Relaxed structures: amorphous Ti69Hf23Zr8 oxide

A learned potential made each cell by melting and quenching, and DFT then relaxed it at 0 K.

A cell of the glass, with its volume free (Hf8O68Ti23Zr3), relaxed in r2SCAN+rVV10:
102
Lattice="10.5716 0 0 0 10.5716 0 0 0 10.5716" pbc="T T T"
Hf 9.937 3.678 0.113
O 4.659 5.177 0.31
O 0.586 9.243 0.345
O 6.757 6.794 0.363
Ti 0.509 7.507 0.366
O 8.282 4.741 0.553
O 6.704 1.53 0.899
Hf 4.153 10.561 0.904
Hf 1.046 0.491 1.004
Zr 3.066 3.656 1.178
O 6.025 9.519 1.188
Hf 6.416 4.666 1.259
Ti 7.713 10.51 1.255
O 2.762 1.738 1.426
O 0.988 4.161 1.357
O 2.062 7.081 1.397
O 9.522 0.241 1.534
O 9.493 2.807 1.937
O 10.097 6.793 1.93
O 4.512 7.288 1.877
O 4.973 3.279 1.962
Ti 6.312 7.863 1.995
O 2.49 9.865 2.088
O 8.128 8.667 2.232
O 4.831 0.64 2.747
O 6.793 6.099 2.732
Ti 6.005 1.922 2.817
O 2.843 4.932 2.845
Ti 9.453 1.477 3.011
O 7.149 3.682 2.999
O 7.598 0.77 3.085
O 0.754 0.999 3.079
Ti 0.678 4.872 3.062
Ti 9.402 7.817 3.236
Hf 3.096 6.877 3.255
O 9.471 4.855 3.721
Ti 1.742 10.054 3.803
O 6.03 8.265 3.881
O 0.082 8.99 3.949
O 1.131 6.479 4.009
Ti 7.229 5.034 4.157
O 3.07 8.785 4.34
O 0.943 3.596 4.396
O 8.411 7.169 4.696
O 2.962 0.651 4.783
O 8.93 2.143 4.754
O 6.089 2.222 4.901
O 5.568 4.921 5.03
O 3.39 6.437 5.307
Ti 9.697 3.915 5.354
Ti 6.841 8.545 5.408
O 8.414 9.846 5.403
O 5.979 10.351 5.423
Ti 7.517 1.036 5.506
Ti 4.178 9.944 5.466
O 0.676 0.249 5.594
Hf 1.722 2.094 5.648
O 3.446 3.109 5.703
O 8.035 4.537 5.884
Ti 1.442 6.504 5.904
Ti 5.114 3.347 6.084
Ti 10.232 9.414 6.083
O 10.271 5.631 6.265
O 6.669 6.845 6.346
O 4.87 8.368 6.326
O 1.034 8.152 6.397
Ti 4.812 6.418 6.534
O 10.535 2.774 6.567
Ti 8.535 6.352 6.701
O 7.624 1.374 7.241
O 2.072 5.461 7.247
O 9.118 8.038 7.165
O 3.822 10.395 7.277
O 4.904 4.789 7.445
O 1.923 1.696 7.664
O 9.936 10.338 7.833
O 5.169 2.415 7.861
O 6.882 9.06 8.043
Zr 10.305 1.795 8.322
O 8.035 5.819 8.386
O 4.419 7.04 8.438
Zr 4.938 9.053 8.426
Ti 3.411 1.233 8.666
Ti 8.585 9.266 8.69
Ti 1.257 5.387 8.844
O 0.415 3.778 8.869
Hf 6.813 1.754 9.219
Ti 4.653 4.094 9.158
O 8.696 2.614 9.32
O 5.145 0.406 9.526
O 1.681 7.215 9.463
O 3.657 2.715 9.83
O 2.72 4.936 9.817
O 7.977 0.033 9.874
O 6.268 3.634 9.885
O 2.608 0.312 9.977
O 9.083 8.055 9.957
O 10.267 5.787 10.074
Ti 8.344 6.33 10.057
O 0.338 1.784 10.263
O 4.059 8.804 10.295
Hf 3.509 6.908 10.47

A cell of the glass, with its volume free (Hf8O66Ti23Zr2), relaxed in r2SCAN+rVV10:
99
Lattice="10.3206 0 0 0 10.3206 0 0 0 10.3206" pbc="T T T"
O 7.452 2.951 0.009
O 10.279 9.779 0.046
O 2.453 9.999 0.214
Zr 5.808 1.663 0.309
Ti 0.951 1.023 0.389
O 8.925 4.872 0.501
O 2.383 2.608 0.83
Ti 9.946 6.396 0.934
Hf 8.335 9.515 0.855
O 3.481 5.198 1.024
O 1.423 7.132 0.956
O 8.752 7.563 1.178
O 4.798 8.012 1.366
Hf 8.871 2.965 1.477
O 4.805 0.653 1.628
O 7.922 1.113 1.82
O 0.232 1.938 1.94
O 5.605 3.198 1.857
Hf 3.536 9.521 1.897
O 0.887 4.59 2.123
Ti 5.125 5.019 2.058
O 6.475 6.217 2.187
Ti 1.808 3.046 2.523
O 7.148 9.065 2.587
O 9.63 9.713 2.628
O 2.255 0.617 2.75
Zr 2.054 6.242 2.755
Ti 5.936 7.801 2.956
O 3.459 3.548 3.133
O 7.984 3.658 3.144
O 10.185 6.779 3.162
O 1.931 8.337 3.213
O 4.037 6.327 3.29
Ti 8.017 0.315 3.642
O 4.644 9.113 3.606
Ti 5.15 2.706 3.751
Ti 0.14 8.606 3.767
O 5.636 4.626 3.902
O 6.295 0.96 3.991
O 1.291 2.371 4.401
Ti 2.202 0.748 4.492
O 3.948 1.554 4.589
Ti 7.421 4.269 4.74
O 1.481 5.378 4.669
O 9.003 1.346 4.845
O 8.564 9.236 4.818
O 5.925 7.315 4.915
Ti 10.028 5.867 4.967
Ti 4.953 10.265 5.001
Ti 4.514 5.997 5.115
O 8.071 6.018 5.114
O 9.34 3.967 5.223
O 0.74 10.028 5.25
O 6.179 2.988 5.458
O 0.223 7.645 5.528
O 3.131 9.734 5.506
Ti 10.257 2.522 5.651
O 3.719 4.422 5.765
O 3.175 7.011 5.887
Ti 1.9 8.656 6.426
O 5.704 9.683 6.436
Ti 9.23 10.036 6.38
O 5.884 5.364 6.568
Ti 6.838 6.93 6.591
O 1.278 3.41 6.825
Hf 2.126 5.351 6.822
O 0.013 5.637 6.83
O 3.91 1.715 7.106
O 7.753 0.643 7.209
Hf 4.905 3.484 7.23
O 8.183 8.455 7.174
O 9.921 1.545 7.268
Ti 9.758 7.244 7.642
O 0.162 9.126 7.571
O 1.618 7.196 7.754
O 8.077 6.167 7.912
O 2.599 9.537 7.945
O 5.756 7.626 7.98
O 6.741 3.146 8.071
O 3.561 4.721 8.233
Hf 6.607 9.542 8.246
O 9.12 3.695 8.277
Ti 3.393 0.8 8.52
Ti 8.266 1.961 8.474
Ti 0.543 3.062 8.499
O 1.75 1.63 8.992
O 5.042 0.214 9.181
Hf 7.575 4.763 9.256
O 1.35 4.431 9.373
O 10.102 7.113 9.42
O 4.414 2.71 9.486
Hf 1.604 8.315 9.528
O 3.512 7.578 9.574
O 7.555 0.542 9.659
O 9.81 2.044 9.923
Ti 5.241 7.315 9.875
Ti 3.08 4.027 10.003
O 5.851 5.548 10.022
O 6.819 8.521 10.062

A cell of the glass, with its volume free (Hf7O66Ti23Zr3), relaxed in r2SCAN+rVV10:
99
Lattice="10.3404 0 0 0 10.3404 0 0 0 10.3404" pbc="T T T"
O 0.174 5.494 0.058
Ti 4.564 6.779 0.15
Hf 1.329 8.876 0.214
O 3.314 2.924 0.314
Hf 1.461 3.913 0.424
O 4.57 0.056 0.583
O 7.46 2.682 0.627
O 9.688 0.377 0.652
Hf 6.81 4.779 0.858
O 9.911 8.194 1.055
O 1.895 7.175 1.218
Ti 9.045 2.046 1.339
O 7.182 9.18 1.299
Hf 2.938 1.103 1.44
O 4.841 5.348 1.371
O 4.492 7.99 1.478
O 1.222 2.328 1.666
O 8.471 5.533 1.889
O 2.23 9.613 1.888
Ti 8.796 9.469 1.969
Hf 0.011 6.434 2.089
O 1.385 4.864 2.207
Hf 5.567 9.484 2.448
O 8.085 1.022 2.549
O 9.47 3.262 2.624
O 4.66 1.075 2.726
Ti 2.799 7.851 2.709
O 6.475 4.273 2.865
O 6.155 7.321 3.207
Ti 4.619 5.024 3.264
O 3.485 3.585 3.436
Hf 1.095 3.348 3.526
O 3.467 6.339 3.502
O 1.128 7.555 3.547
O 8.937 7.794 3.475
O 9.993 10.088 3.467
O 2.227 1.404 3.641
Ti 8.243 4.559 3.551
O 3.963 8.951 3.802
O 7.092 9.579 4.003
O 10.107 5.127 4.097
Ti 4.024 1.883 4.244
Ti 7.172 7.707 4.484
Ti 0.025 8.652 4.549
Zr 8.401 0.989 4.593
O 10.27 2.031 4.711
O 7.838 3.104 4.808
O 7.678 5.691 4.91
O 4.842 0.406 5.213
O 5.155 5.226 5.153
Ti 1.236 0.868 5.37
O 5.297 2.779 5.382
O 1.745 9.459 5.354
O 1.581 4.133 5.598
Ti 3.967 9.093 5.659
O 2.852 1.754 5.838
O 5.489 7.982 5.758
Ti 6.662 4.158 5.856
O 10.156 7.259 5.895
O 9.454 10.057 5.868
Ti 0.137 5.321 5.959
O 7.098 0.71 6.33
Ti 4.775 6.333 6.589
O 3.181 7.557 6.69
Ti 5.316 1.451 6.804
O 8.017 8.144 6.946
Ti 2.253 3.088 7.031
O 9.381 4.401 6.997
O 0.925 1.631 7.179
O 6.475 5.777 7.233
O 6.681 3.103 7.343
O 4.167 10.148 7.364
O 3.576 5.184 7.461
Ti 8.045 9.989 7.54
O 0.866 5.986 7.694
Ti 9.923 7.76 7.688
O 3.971 2.671 7.769
Ti 2.529 6.82 8.293
Ti 6.987 7.195 8.406
O 9.705 9.59 8.397
O 8.445 1.379 8.546
O 5.045 7.367 8.508
O 1.15 8.108 8.647
O 5.819 1.167 8.737
O 1.749 3.62 8.696
O 8.868 6.714 8.77
O 6.848 9.118 8.794
Ti 9.597 4.884 8.896
Zr 0.151 1.169 8.996
Ti 7.039 2.5 9.062
Zr 4.849 9.579 9.14
Ti 3.932 3.886 9.166
O 7.994 4.435 9.395
O 3.228 8.21 9.646
O 5.626 3.885 9.654
O 3.128 5.596 9.799
O 1.849 0.472 9.933
O 10.071 2.931 10.003
O 6.5 6.582 10.24

A cell of the glass, with its volume free (Hf8O68Ti23Zr3), relaxed in r2SCAN+rVV10:
102
Lattice="10.3909 0 0 0 10.3909 0 0 0 10.3909" pbc="T T T"
O 6.309 4.236 0.065
O 6.323 7.159 0.329
O 3.589 3.176 0.599
O 9.618 6.42 0.56
O 7.56 9.589 0.773
O 6.165 1.871 0.906
O 1.853 6.123 0.876
O 10.21 9.251 0.934
O 3.283 0.411 1.019
O 8.573 1.458 1.075
O 0.827 1.337 1.166
O 4.002 8.036 1.206
Ti 5.833 8.592 1.167
Ti 0.316 5.053 1.288
Ti 7.625 3.201 1.386
Ti 3.346 4.846 1.447
Ti 1.595 9.989 1.391
O 7.527 5.181 1.92
O 9.61 3.503 1.977
Zr 4.35 1.955 2.073
Ti 8.79 9.944 2.117
O 1.697 4.115 2.408
O 4.729 4.118 2.6
O 8.611 8.369 2.943
O 2.071 9 2.918
Hf 0.44 2.294 2.957
O 5.532 6.735 3.014
O 2.579 1.817 3.115
O 7.08 3.096 3.125
O 3.049 6.137 3.137
Ti 3.953 7.702 3.077
O 5.484 9.264 3.066
O 10.17 0.364 3.211
O 10.276 5.787 3.24
Ti 6.329 5.142 3.323
O 7.63 0.437 3.572
O 4.876 1.348 4.077
Zr 1.629 5.145 4.258
Hf 9.347 7.195 4.364
O 9.237 2.35 4.546
Ti 6.049 10.305 4.485
O 1.122 3.096 4.696
O 7.669 6.128 4.674
Ti 1.786 8.918 4.806
Ti 9.113 0.213 4.914
Ti 7.408 2.822 4.931
O 3.575 8.235 4.896
O 1.127 7.019 5.013
O 10.244 9.1 5.008
Hf 2.996 2.057 5.117
O 6.174 4.194 5.11
O 3.24 4.161 5.324
O 2.041 0.23 5.375
O 7.804 9.395 5.588
O 6.814 1.413 5.923
O 4.913 6.2 5.969
O 5.209 9.852 6.22
Ti 10.293 3.085 6.261
O 0.618 4.955 6.268
O 8.31 3.733 6.397
O 9.815 0.983 6.459
Hf 6.884 5.615 6.538
O 9.347 7.157 6.591
O 4.269 2.101 6.721
O 1.685 2.183 6.821
Hf 4.451 7.991 6.795
O 1.709 8.511 6.838
Ti 3.867 4.881 6.901
Ti 0.729 6.759 6.952
O 6.483 7.542 7.239
Zr 0.999 0.001 7.394
Ti 5.633 1.086 7.37
Hf 8.045 8.795 7.54
O 2.962 6.379 7.564
O 5.446 4.619 7.833
O 2.994 0.135 8.012
O 10.067 3.207 8.079
O 7.844 5.237 8.33
O 6.911 10.245 8.338
Ti 2.695 2.119 8.404
Ti 8.249 3.321 8.379
O 3.183 3.867 8.432
O 9.931 9.318 8.385
O 6.501 2.437 8.486
O 4.118 8.337 8.787
O 0.837 6.93 8.859
O 1.145 1.33 9.135
O 8.691 1.514 9.125
O 4.394 1.591 9.188
O 8.373 7.666 9.268
Ti 4.999 3.571 9.451
Hf 2.82 6.993 9.673
Ti 3.707 10.02 9.695
Ti 10.046 8.044 9.865
Ti 7.214 0.748 10.124
Ti 10.209 2.31 10.213
O 8.653 3.804 10.181
O 2.022 8.99 10.19
O 0.775 3.864 10.334
O 4.072 5.515 10.261
Hf 7.743 5.88 10.269
O 5.432 9.946 10.339

A cell of the glass, with its volume free (Hf8O66Ti23Zr2), relaxed in r2SCAN+rVV10:
99
Lattice="10.4764 0 0 0 10.4764 0 0 0 10.4764" pbc="T T T"
O 3.385 8.069 0.066
Hf 6.257 10.112 0.211
O 4.389 0.377 0.339
Hf 2.373 9.887 0.313
Ti 1.019 2.974 0.479
Ti 8.861 5.991 0.698
Hf 2.024 6.596 0.658
O 3.806 5.404 0.839
O 10.332 0.857 0.993
O 7.505 1.05 1.18
O 1.323 8.472 1.367
Ti 3.682 1.831 1.482
O 10.377 6.424 1.561
O 6.054 8.825 1.654
O 7.515 6.199 1.796
O 2.56 3.291 2.034
O 2.609 0.348 2.141
O 0.149 3.072 2.169
O 5.189 2.032 2.384
O 8.725 8.668 2.472
O 7.499 3.56 2.57
Ti 3.525 4.89 2.588
O 2.192 6.074 2.709
Ti 10.234 1.204 2.793
Ti 6.904 1.918 2.992
Hf 0.089 7.977 2.967
Ti 7.067 8.768 3.122
Ti 6.952 5.175 3.191
O 5.208 5.169 3.264
O 0.255 9.987 3.355
O 8.771 1.537 3.868
O 1.186 1.615 3.917
Ti 1.267 3.475 3.89
O 6.541 10.448 3.856
O 6.717 7.228 4.068
Ti 2.082 10.297 4.057
O 1.847 8.326 4.184
O 3.892 0.282 4.343
O 3.036 4.033 4.321
O 10.392 4.462 4.528
O 6.214 2.34 4.706
O 9.759 7.123 4.689
O 4.277 7.169 4.998
O 7.233 4.857 5.055
Ti 5.343 0.626 5.218
O 8.643 9.765 5.441
Ti 2.623 7.266 5.502
Ti 5.886 6.394 5.566
Ti 8.738 1.209 5.755
O 1.898 10.357 5.833
O 1.576 2.943 5.851
Zr 9.181 5.145 6.001
O 4.97 4.739 6.079
Ti 9.181 8.189 6.1
Ti 3.312 3.74 6.2
O 8.48 3.071 6.29
O 2.193 5.63 6.261
O 7.744 6.795 6.354
O 4.443 2.132 6.522
O 5.382 9.658 6.496
Hf 6.406 3.305 6.562
O 7.088 1.07 6.669
O 10.161 1.177 6.878
O 0.105 8.982 7.142
O 2.682 8.108 7.163
O 10.088 6.558 7.293
O 5.535 7.049 7.307
Ti 0.907 2.411 7.466
O 10.394 4.143 7.635
Ti 1.801 9.889 7.561
Ti 6.661 9.977 7.677
O 7.693 4.866 7.85
O 8.075 8.609 7.757
O 2.213 1.257 7.932
O 2.6 3.7 7.998
Hf 1.358 5.572 8.151
Ti 7.151 6.752 8.295
O 5.331 3.476 8.377
Hf 4.159 7.946 8.664
O 3.388 9.875 8.74
O 5.843 0.693 8.83
Ti 8.858 3.647 8.815
Hf 4.064 1.752 8.853
O 3.313 6.039 8.873
Zr 9.877 8.472 8.978
O 7.927 2.183 9.081
O 6.025 8.685 9.191
O 10.386 2.404 9.442
O 0.865 9.826 9.374
O 5.939 5.92 9.55
O 0.862 7.07 9.473
Ti 4.579 4.747 9.6
O 8.484 7.056 9.719
O 8.414 9.991 9.789
Ti 8.892 1.143 10.34
O 1.351 4.639 10.261
O 2.277 1.653 10.427
O 4.333 3 10.473
O 8.903 4.33 10.467

A cell of the glass, with its volume free (Hf7O66Ti23Zr3), relaxed in r2SCAN+rVV10:
99
Lattice="10.5606 0 0 0 10.5606 0 0 0 10.5606" pbc="T T T"
Zr 6.002 5.613 0.116
O 7.486 7.018 0.067
O 4.404 7.144 0.077
O 1.116 9.133 0.572
Ti 4.358 9.13 0.658
O 3.415 0.035 0.866
O 8.728 0.331 0.867
O 10.231 3.857 0.86
Ti 9.94 9.469 1.245
O 2.388 3.182 1.299
O 4.456 4.671 1.277
O 1.9 5.946 1.255
Ti 8.834 6.126 1.285
O 5.995 9.532 1.363
Hf 6.812 0.875 1.473
Ti 9.825 2.073 1.555
O 7.383 5.025 1.726
O 0.352 0.638 1.874
Ti 1.076 4.565 1.936
O 8.92 7.991 1.894
O 5.412 2.171 2.004
O 3.293 8.389 2.035
O 8.107 2.363 2.286
Zr 3.652 6.387 2.287
O 5.674 6.995 2.314
Hf 2.076 10.08 2.349
O 10.119 5.854 2.651
Hf 3.803 2.958 2.875
Ti 6.565 8.403 2.97
O 0.394 8.986 3.001
O 2.665 1.265 3.24
O 0.12 3.018 3.176
Ti 6.972 3.85 3.206
O 7.318 10.402 3.243
O 2.603 4.717 3.35
O 5.264 4.171 3.826
Hf 9.904 7.525 3.823
O 7.832 7.68 4.023
O 7.796 4.874 4.312
O 2.841 9.623 4.269
O 3.623 6.871 4.387
O 5.581 8.72 4.549
O 6.79 2.376 4.737
O 1.085 6.631 4.715
Ti 7.651 0.754 4.816
O 4.018 2.245 4.883
Ti 0.075 2.76 4.959
Ti 2.479 5.47 5.146
Ti 2.87 0.806 5.154
O 9.138 9.323 5.238
O 9.346 1.316 5.262
Ti 3.956 8.541 5.295
O 1.097 1.033 5.489
O 1.601 3.724 5.492
Ti 5.367 3.162 5.779
O 9.511 3.924 5.783
O 9.424 6.789 5.83
Ti 7.486 8.532 5.883
O 6.749 6.658 6.025
O 6.884 10.308 6.049
Ti 8.309 5.188 6.142
O 4.121 4.698 6.213
Ti 10.346 10.357 6.199
O 0.977 8.871 6.297
O 3.784 10.239 6.421
Ti 0.57 7.114 6.61
O 6.584 4.269 6.911
O 4.212 7.486 6.889
O 1.83 5.764 6.952
Ti 5.47 5.888 6.968
O 5.332 1.991 7.2
O 2.635 2.096 7.302
Ti 1.861 3.777 7.512
O 7.767 8.441 7.63
O 9.72 0.067 7.844
O 0.224 3.509 7.991
O 8.703 5.478 7.991
Zr 3.579 0.654 8.286
O 8.249 2.331 8.273
O 10.535 7.529 8.288
O 5.792 6.55 8.635
Hf 6.273 2.769 8.835
Ti 4.125 7.695 8.818
O 1.815 10.415 8.767
Hf 8.638 7.32 8.997
O 2.361 7.769 9.043
O 2.411 4.253 9.236
O 4.545 9.41 9.238
Ti 8.74 0.866 9.271
Ti 0.954 8.936 9.298
Hf 9.404 3.976 9.394
O 5.023 4.32 9.376
O 4.312 1.983 9.684
O 7.431 4.112 9.938
O 6.868 1.114 9.959
O 9.525 9.035 9.966
O 9.889 1.985 10.112
O 9.716 5.913 10.284
Ti 3.557 3.564 10.354
